Relaxed structures: I41/amd Mo2N(001) on Pnma Cr3C2(001)

4 cells of Mo2N(001) on 5 of Cr3C2(001), with [110] along [1-10]; the film is strained by +3.7% and +0.9% in the plane and −1.7% along its normal. The learned potential PET-MAD placed the film on the substrate, for up to three pairs of terminations. DFT then relaxed up to 6 Å on each side of the interface, with the rest of the substrate held and the rest of the film rigid, and the same atoms of each slab alone.

The interface (40 C, 60 Cr, 48 Mo and 24 N atoms), relaxed in r2SCAN+rVV10:
172
Lattice="2.7898 5.4321 0 -11.1592 5.4321 0 0 0 35.84" pbc="T T F"
C -6.281 3.154 7.138
C -3.492 3.154 7.138
C -0.702 3.154 7.138
C -9.071 8.586 7.138
C -6.281 8.586 7.138
Cr -2.096 1.8 7.299
Cr 0.694 1.8 7.299
Cr -7.676 7.232 7.299
Cr -4.886 7.232 7.299
Cr -2.096 7.232 7.299
Cr -7.675 4.395 7.681
Cr -4.885 4.395 7.681
Cr -2.095 4.395 7.681
Cr 0.695 4.395 7.681
Cr -7.675 9.827 7.681
C -0.7 0.463 7.869
C -9.069 5.895 7.869
C -6.279 5.895 7.869
C -3.49 5.895 7.869
C -0.7 5.895 7.869
Cr -3.488 2.804 9.227
Cr -0.698 2.804 9.227
Cr -9.067 8.236 9.227
Cr -6.277 8.236 9.227
Cr -3.488 8.236 9.227
Cr -10.465 6.195 9.444
Cr -7.675 6.195 9.444
Cr -4.885 6.195 9.444
Cr -2.095 6.195 9.444
Cr 0.694 6.195 9.444
C -7.673 4.19 9.672
C -4.883 4.19 9.672
C -2.093 4.19 9.672
C 0.697 4.19 9.672
C -7.673 9.622 9.672
C -0.699 1.323 10.806
C -9.069 6.755 10.806
C -6.279 6.755 10.806
C -3.489 6.755 10.806
C -0.699 6.755 10.806
Cr -9.069 4.733 11.026
Cr -6.279 4.733 11.026
Cr -3.49 4.733 11.026
Cr -0.7 4.733 11.026
Cr 2.09 4.733 11.026
Cr -4.884 2.659 11.404
Cr -2.094 2.659 11.404
Cr 0.695 2.659 11.404
Cr -7.674 8.091 11.404
Cr -4.884 8.091 11.404
C -7.68 4.889 12.537
C -4.873 4.89 12.539
C -2.087 4.883 12.547
C 0.695 4.893 12.552
C -7.689 10.345 12.55
Cr -0.7 1.034 12.84
Cr -6.288 6.442 12.812
Cr -3.471 6.45 12.819
Cr -9.099 6.463 12.825
Cr -0.689 6.45 12.845
Cr -6.266 3.719 13.342
Cr -6.302 9.181 13.347
Cr -3.481 3.739 13.379
Cr -0.695 3.768 13.413
Cr -9.078 9.194 13.394
C 0.684 2.208 13.646
C -7.692 7.62 13.602
C -4.883 7.613 13.599
C -2.082 7.603 13.645
C -2.087 2.179 13.69
Cr -7.662 5.41 14.707
Cr -4.894 5.366 14.731
Cr -10.476 5.344 14.838
Cr -2.099 5.408 14.839
Cr 0.703 5.358 14.858
Cr -6.246 7.467 15.103
Cr -0.693 2.046 15.211
Cr -3.462 2.065 15.208
Cr -9.095 7.466 15.174
Cr -3.537 7.47 15.164
C -6.322 4.058 15.358
C -3.486 4.062 15.446
C -6.258 9.466 15.355
C -0.7 4.048 15.496
C -9.066 9.433 15.489
C -7.632 6.821 16.35
C -10.45 6.733 16.414
C -2.167 6.783 16.39
C -4.944 7.048 16.532
C -2.026 1.53 16.587
Cr -4.906 3.415 16.608
Cr -4.894 8.966 16.679
Cr 0.699 3.377 16.829
Cr -2.116 3.525 16.845
Cr -6.215 5.571 16.846
Cr -7.631 8.823 16.774
Cr -8.96 5.513 16.874
Cr -0.652 5.645 16.934
Cr 2.069 5.502 17.015
Cr -3.714 5.586 16.994
N -6.286 9.463 18.33
N -5.038 5.311 18.532
Mo -5.476 7.389 18.744
Mo -1.581 1.962 18.813
N 0.686 2.719 18.803
Mo -10.092 6.183 18.829
Mo -4.069 3.495 18.87
N -0.736 6.76 18.927
Mo -0.043 4.612 18.952
Mo -7.093 4.717 18.986
Mo -2.624 6.137 19.002
Mo -8.487 8.83 18.977
Mo -3.525 8.126 20.647
Mo -2.113 4.052 20.715
Mo 2.013 5.378 20.717
Mo -7.701 6.739 20.665
Mo -6.369 9.427 20.652
Mo -4.902 5.363 20.754
N -5.63 7.445 20.842
N -9.794 6.05 20.885
Mo 0.597 2.649 20.958
N -4.231 3.368 20.964
N -0.031 4.719 21.012
Mo -0.669 6.78 21.024
Mo -1.431 1.995 22.635
Mo -7.003 4.714 22.585
Mo -2.817 6.087 22.611
Mo -8.439 8.764 22.6
N -2.149 4.036 22.791
N 2.072 5.378 22.792
N -7.703 6.741 22.765
N -3.557 8.106 22.759
Mo -9.795 6.058 22.93
Mo -5.621 7.416 22.909
Mo -4.23 3.33 22.985
Mo -0.041 4.72 23.008
Mo 0.656 2.665 24.519
Mo -4.923 5.381 24.519
Mo -0.739 6.739 24.519
Mo -6.318 9.456 24.519
N -1.435 2.014 24.696
N -7.015 4.73 24.696
N -2.83 6.088 24.696
N -8.41 8.804 24.696
Mo -2.121 4.046 24.851
Mo 2.064 5.404 24.851
Mo -7.7 6.762 24.851
Mo -3.516 8.12 24.851
N 0.654 2.703 26.56
Mo -4.247 3.348 26.643
Mo -0.063 4.706 26.643
N -4.926 5.419 26.56
Mo -9.827 6.064 26.643
N -0.741 6.777 26.56
Mo -5.642 7.423 26.643
N -6.321 9.493 26.56
Mo -1.425 1.997 26.796
Mo -7.004 4.713 26.796
Mo -2.82 6.071 26.796
Mo -8.399 8.787 26.796
Mo -2.155 4.082 28.434
Mo 2.029 5.44 28.434
Mo -7.735 6.798 28.434
Mo -3.55 8.156 28.434
Mo 0.735 2.642 28.517
Mo -4.845 5.358 28.517
Mo -0.66 6.716 28.517
Mo -6.239 9.432 28.517
N -4.225 3.303 28.771
N -0.041 4.661 28.771
N -9.805 6.019 28.771
N -5.62 7.377 28.771

The strained slab of I41/amd Mo2N(001) alone (48 Mo and 24 N atoms), relaxed in r2SCAN+rVV10:
72
Lattice="2.7898 5.4321 0 -11.1592 5.4321 0 0 0 24" pbc="T T F"
N 0.696 2.621 6.959
N -4.883 5.337 6.959
N -0.699 6.695 6.96
N -6.278 9.411 6.96
Mo -4.215 3.294 7.196
Mo -0.031 4.652 7.196
Mo -9.796 6.01 7.196
Mo -5.609 7.369 7.196
Mo -1.389 1.933 7.32
Mo -6.968 4.649 7.32
Mo -2.784 6.007 7.32
Mo -8.363 8.724 7.319
Mo -2.099 3.972 8.918
Mo 2.086 5.329 8.918
Mo -7.679 6.689 8.918
Mo -3.494 8.046 8.918
Mo 0.728 2.623 9.076
Mo -4.853 5.339 9.076
Mo -0.669 6.696 9.076
Mo -6.249 9.412 9.077
N -4.163 3.286 9.173
N 0.022 4.645 9.173
N -9.742 6.003 9.172
N -5.558 7.36 9.172
Mo -1.385 1.938 10.879
Mo -6.965 4.654 10.879
Mo -2.78 6.012 10.879
Mo -8.359 8.729 10.879
N -2.085 3.973 11.03
N 2.099 5.331 11.03
N -7.665 6.689 11.03
N -3.48 8.047 11.03
Mo -4.189 3.294 11.223
Mo -0.004 4.651 11.223
Mo -9.768 6.008 11.223
Mo -5.584 7.368 11.223
Mo 0.704 2.614 12.777
Mo -4.876 5.331 12.777
Mo -0.691 6.689 12.777
Mo -6.271 9.405 12.777
N -1.388 1.963 12.954
N -6.967 4.679 12.954
N -2.783 6.037 12.954
N -8.362 8.753 12.954
Mo -2.073 3.995 13.109
Mo 2.111 5.353 13.109
Mo -7.653 6.711 13.109
Mo -3.468 8.069 13.109
N 0.701 2.652 14.818
N -4.878 5.368 14.818
N -0.694 6.726 14.818
N -6.273 9.442 14.818
Mo -4.2 3.297 14.9
Mo -0.015 4.655 14.9
Mo -9.78 6.013 14.9
Mo -5.595 7.372 14.9
Mo -1.377 1.946 15.054
Mo -6.957 4.662 15.054
Mo -2.772 6.019 15.054
Mo -8.352 8.736 15.054
Mo -2.108 4.031 16.691
Mo 2.077 5.389 16.691
Mo -7.687 6.747 16.691
Mo -3.503 8.105 16.691
Mo 0.783 2.591 16.774
Mo -4.797 5.307 16.774
Mo -0.612 6.665 16.774
Mo -6.192 9.381 16.774
N -4.178 3.252 17.029
N 0.007 4.61 17.029
N -9.757 5.968 17.029
N -5.573 7.326 17.029

The interface (40 C, 60 Cr, 48 Mo and 24 N atoms), relaxed in r2SCAN+rVV10:
172
Lattice="2.7898 5.4321 0 -11.1592 5.4321 0 0 0 35.84" pbc="T T F"
Cr -10.46 5.384 7.108
Cr -7.67 5.384 7.108
Cr -4.88 5.384 7.108
Cr -2.09 5.384 7.108
Cr 0.699 5.384 7.108
Cr -3.491 1.985 7.283
Cr -0.701 1.985 7.283
Cr -9.071 7.417 7.283
Cr -6.281 7.417 7.283
Cr -3.491 7.417 7.283
C -6.275 4.061 7.534
C -3.486 4.061 7.534
C -0.696 4.061 7.534
C -9.065 9.493 7.534
C -6.275 9.493 7.534
C -2.095 1.438 8.563
C 0.695 1.438 8.563
C -7.674 6.87 8.563
C -4.884 6.87 8.563
C -2.095 6.87 8.563
Cr -4.882 3.42 8.775
Cr -2.092 3.42 8.775
Cr 0.698 3.42 8.775
Cr -7.671 8.852 8.775
Cr -4.882 8.852 8.775
Cr -9.067 5.496 9.163
Cr -6.277 5.496 9.163
Cr -3.487 5.496 9.163
Cr -0.697 5.496 9.163
Cr 2.093 5.496 9.163
C -6.276 3.276 10.343
C -3.486 3.276 10.343
C -0.697 3.276 10.343
C -9.066 8.708 10.343
C -6.276 8.708 10.343
Cr -2.092 1.73 10.61
Cr 0.698 1.73 10.61
Cr -7.672 7.162 10.61
Cr -4.882 7.162 10.61
Cr -2.092 7.162 10.61
Cr -7.672 4.431 11.148
Cr -4.882 4.431 11.148
Cr -2.093 4.431 11.148
Cr 0.697 4.431 11.148
Cr -7.672 9.864 11.148
C -0.697 0.556 11.413
C -9.066 5.989 11.413
C -6.277 5.989 11.413
C -3.487 5.989 11.413
C -0.697 5.989 11.413
Cr -3.49 2.822 12.588
Cr -0.701 2.818 12.601
Cr -9.049 8.232 12.588
Cr -6.269 8.23 12.624
Cr -3.497 8.245 12.598
Cr -10.455 6.155 12.943
Cr -7.675 6.165 12.946
Cr -4.872 6.184 12.948
Cr -2.112 6.176 12.948
Cr 0.707 6.161 12.935
C -4.873 4.157 13.148
C -7.684 4.153 13.157
C -2.095 4.154 13.174
C 0.693 4.153 13.165
C -7.675 9.573 13.168
C -0.702 6.802 14.166
C -0.695 1.3 14.259
C -9.059 6.726 14.287
C -6.274 6.767 14.259
C -3.496 6.775 14.304
Cr -9.075 4.71 14.526
Cr -6.26 4.707 14.502
Cr -3.489 4.744 14.522
Cr 2.082 4.73 14.498
Cr -0.706 4.785 14.548
Cr -2.104 2.634 14.743
Cr 0.705 2.641 14.714
Cr -4.867 2.654 14.786
Cr -7.681 8.082 14.834
Cr -4.882 8.123 14.872
C -7.674 4.844 15.991
C -2.084 4.941 16.033
C 0.675 4.923 16.003
C -4.884 4.957 15.981
C -7.667 10.327 16.074
Cr -6.349 6.441 16.261
Cr -0.657 0.966 16.359
Cr -9.097 6.445 16.351
Cr -3.51 6.472 16.404
C 0.704 2.298 16.646
Cr -0.715 3.587 16.657
Cr -3.432 3.693 16.741
C -2.068 7.752 16.7
C -2.08 2.217 16.806
Cr -0.695 6.319 16.794
Cr -9.127 9.157 16.813
Cr -6.186 3.762 16.933
C -4.896 7.701 16.907
Cr -6.311 9.123 16.94
C -7.697 7.543 17.163
Mo -10.376 5.448 18.632
Mo -6.053 7.042 18.714
Mo -1.751 1.492 18.839
N -5.331 4.798 18.817
N -1.199 6.101 18.763
Mo -4.663 2.631 18.856
Mo -0.241 4.302 18.877
Mo -8.93 7.984 18.923
N -6.459 9.122 18.877
Mo -3.299 5.354 18.982
N 0.255 2.065 19.103
Mo -7.296 4.029 19.154
Mo -2.537 3.481 20.657
Mo 1.698 4.737 20.681
Mo -8.095 6.11 20.715
Mo -3.918 7.388 20.692
N -10.19 5.456 20.762
N -6 6.791 20.808
N -4.576 2.718 20.934
N -0.445 4.081 20.944
Mo -5.256 4.755 20.903
Mo -1.19 6.115 20.899
Mo -6.833 8.84 20.894
Mo 0.261 2.052 21.089
Mo -1.797 1.373 22.626
Mo -7.491 4.04 22.601
Mo -3.198 5.438 22.63
Mo -8.837 8.156 22.63
N -2.549 3.395 22.772
N 1.629 4.756 22.775
N -8.117 6.108 22.801
N -3.934 7.48 22.781
Mo -10.197 5.446 22.874
Mo -6.042 6.821 22.875
Mo -4.627 2.73 22.963
Mo -0.454 4.066 22.974
Mo 0.247 2.048 24.52
Mo -5.332 4.764 24.52
Mo -1.148 6.122 24.52
Mo -6.727 8.838 24.52
N -1.846 1.341 24.698
N -7.426 4.057 24.698
N -3.241 5.415 24.698
N -8.821 8.131 24.698
Mo -2.555 3.384 24.852
Mo 1.629 4.742 24.852
Mo -8.135 6.1 24.852
Mo -3.95 7.458 24.852
N 0.25 2.01 26.561
Mo -4.613 2.723 26.644
Mo -0.429 4.081 26.644
N -5.33 4.726 26.561
Mo -10.193 5.439 26.644
N -1.145 6.085 26.561
Mo -6.008 6.797 26.644
N -6.725 8.801 26.561
Mo -1.856 1.359 26.797
Mo -7.436 4.075 26.797
Mo -3.251 5.433 26.797
Mo -8.831 8.149 26.797
Mo -2.521 3.348 28.435
Mo 1.664 4.706 28.435
Mo -8.101 6.064 28.435
Mo -3.916 7.422 28.435
Mo 0.168 2.071 28.518
Mo -5.411 4.787 28.518
Mo -1.227 6.146 28.518
Mo -6.806 8.862 28.518
N -4.636 2.769 28.772
N -0.451 4.127 28.772
N -10.215 5.485 28.772
N -6.03 6.843 28.772
